Relaxed structures from a DFT study of Fe on Cd's site at the I2 stacking fault on (0001) in CdSe (P63mc)

They can include metastable forms and reference structures, such as a clean host or a free molecule. Learned potentials proposed many of the starting structures, and made any amorphous part.

A guest at one site (Cd95FeSe96, charge +1, net moment 5 μB), relaxed in r2SCAN:
192
Lattice="13.0197 -7.5169 0 0 15.0338 0 -2.1699 -1.2528 28.3137" pbc="T T T"
Cd 6.519 -3.763 0.003
Cd 10.883 -3.765 0.009
Fe -0.001 0.001 0.006
Cd 4.316 -0.025 0.009
Cd 2.135 3.754 0.009
Cd 6.5 3.754 0.003
Cd 10.838 3.792 0.009
Cd 0 7.528 0.003
Cd 8.702 7.492 0.009
Cd 2.181 11.309 0.009
Se -0.001 0.001 2.436
Se 8.68 0.001 2.645
Se 4.34 7.518 2.645
Se 6.509 -3.757 2.655
Se 10.855 -3.759 2.654
Se 4.335 -0.003 2.654
Se 2.165 3.758 2.654
Se 6.51 3.76 2.655
Se 10.848 3.765 2.654
Se 0 7.518 2.655
Se 8.684 7.514 2.654
Se 2.171 11.282 2.654
Cd 10.846 -6.261 3.513
Cd 8.675 -2.501 3.543
Cd 10.849 1.248 3.543
Cd 2.173 1.255 3.512
Cd 6.515 1.256 3.543
Cd 4.345 5.016 3.543
Cd 2.17 8.764 3.543
Cd 6.504 8.773 3.543
Cd 0 12.525 3.513
Cd 4.346 -2.508 3.553
Cd 0 5.019 3.553
Cd 8.674 5.009 3.553
Se 10.868 -6.274 6.158
Se 4.342 -2.506 6.198
Se 8.683 -2.506 6.193
Se 2.152 1.243 6.158
Se 6.507 1.252 6.193
Se 10.85 1.256 6.193
Se 0 5.013 6.198
Se 4.337 5.01 6.193
Se 8.679 5.011 6.199
Se 2.171 8.773 6.193
Se 6.513 8.769 6.193
Se 0 12.55 6.158
Cd 6.514 -3.76 7.086
Cd 10.851 -3.767 7.071
Cd 0.001 0.001 7.105
Cd 4.332 0.004 7.072
Cd 8.68 0.001 7.085
Cd 2.169 3.75 7.072
Cd 6.506 3.757 7.086
Cd 10.858 3.764 7.071
Cd 0.001 7.522 7.086
Cd 4.34 7.517 7.086
Cd 8.689 7.521 7.071
Cd 2.163 11.282 7.072
Se 6.51 -3.758 9.739
Se 10.85 -3.763 9.726
Se 0.001 0.001 9.747
Se 4.336 0.003 9.727
Se 8.68 0.001 9.738
Se 2.17 3.753 9.727
Se 6.511 3.759 9.738
Se 10.855 3.76 9.726
Se 0.001 7.517 9.739
Se 4.341 7.517 9.738
Se 8.684 7.521 9.726
Se 2.166 11.278 9.726
Cd 10.847 -6.262 10.625
Cd 4.337 -2.504 10.612
Cd 8.683 -2.506 10.617
Cd 2.174 1.255 10.628
Cd 6.507 1.252 10.617
Cd 10.851 1.255 10.618
Cd 0 5.008 10.612
Cd 4.338 5.009 10.617
Cd 8.685 5.014 10.61
Cd 2.171 8.773 10.617
Cd 6.513 8.769 10.619
Cd 0.001 12.525 10.625
Se 10.85 -6.264 13.279
Se 4.341 -2.507 13.271
Se 8.682 -2.504 13.275
Se 2.171 1.253 13.282
Se 6.507 1.252 13.275
Se 10.85 1.254 13.276
Se 0 5.013 13.271
Se 4.338 5.009 13.275
Se 8.681 5.012 13.269
Se 2.173 8.771 13.275
Se 6.511 8.769 13.276
Se 0.001 12.528 13.279
Cd 8.679 -5.009 14.155
Cd 2.174 -1.255 14.156
Cd 6.51 -1.254 14.156
Cd 10.851 -1.252 14.159
Cd 0 2.51 14.156
Cd 4.342 2.507 14.164
Cd 8.677 2.506 14.151
Cd 2.169 6.265 14.156
Cd 6.509 6.262 14.151
Cd 10.848 6.263 14.156
Cd 0.002 10.021 14.156
Cd 4.341 10.024 14.159
Se 8.681 -5.008 16.817
Se 2.172 -1.256 16.817
Se 6.51 -1.253 16.819
Se 10.85 -1.254 16.823
Se -0.001 2.509 16.817
Se 4.341 2.507 16.827
Se 8.676 2.506 16.814
Se 2.17 6.264 16.819
Se 6.508 6.261 16.814
Se 10.849 6.264 16.818
Se 0.003 10.022 16.817
Se 4.339 10.024 16.823
Cd 6.511 -3.758 17.698
Cd 10.849 -3.76 17.704
Cd 0.003 0.002 17.684
Cd 4.34 -0.002 17.698
Cd 8.679 0.002 17.696
Cd 2.168 3.759 17.698
Cd 6.513 3.76 17.704
Cd 10.849 3.754 17.685
Cd 0.001 7.518 17.698
Cd 4.341 7.515 17.696
Cd 8.675 7.519 17.685
Cd 2.168 11.276 17.704
Se 6.516 -3.759 20.367
Se 10.849 -3.762 20.374
Se 0.004 0.003 20.353
Se 4.336 -0.005 20.367
Se 8.677 0.007 20.365
Se 2.163 3.758 20.367
Se 6.514 3.761 20.374
Se 10.849 3.754 20.354
Se 0.002 7.523 20.367
Se 4.344 7.512 20.365
Se 8.675 7.52 20.354
Se 2.166 11.278 20.374
Cd 8.68 -5.018 21.244
Cd 6.51 -1.252 21.234
Cd 2.163 -1.249 21.245
Cd 10.849 -1.249 21.222
Cd -0.001 2.499 21.245
Cd 4.337 2.505 21.222
Cd 8.685 2.509 21.245
Cd 2.17 6.265 21.234
Cd 6.515 6.268 21.245
Cd 10.849 6.265 21.187
Cd -0.006 10.027 21.245
Cd 4.342 10.021 21.222
Se 8.676 -5.03 23.922
Se 6.509 -1.252 23.905
Se 10.849 -1.252 23.893
Se 2.154 -1.24 23.922
Se 0.002 2.487 23.922
Se 4.339 2.506 23.892
Se 8.697 2.513 23.922
Se 2.169 6.265 23.905
Se 6.524 6.277 23.922
Se 10.849 6.265 23.866
Se -0.019 10.031 23.922
Se 4.339 10.023 23.893
Cd 10.849 -3.755 24.749
Cd 6.507 3.758 24.749
Cd 2.171 11.275 24.749
Cd 6.505 -3.758 24.771
Cd -0.028 -0.015 24.782
Cd 4.341 0.005 24.771
Cd 8.682 -0.003 24.772
Cd 2.174 3.759 24.771
Cd 10.849 3.791 24.782
Cd -0.003 7.514 24.771
Cd 4.338 7.522 24.772
Cd 8.706 7.502 24.781
Se 6.536 -3.782 27.437
Se 10.849 -3.75 27.416
Se 4.305 -0.011 27.437
Se 8.686 0.036 27.438
Se 2.142 3.735 27.437
Se 6.502 3.755 27.417
Se 4.374 7.506 27.438
Se -0.008 7.553 27.437
Se 2.176 11.272 27.416
Se -0.181 -0.103 27.508
Se 10.849 3.967 27.508
Se 8.859 7.414 27.508
Cd 6.509 -1.252 28.302
Cd 2.169 6.265 28.302
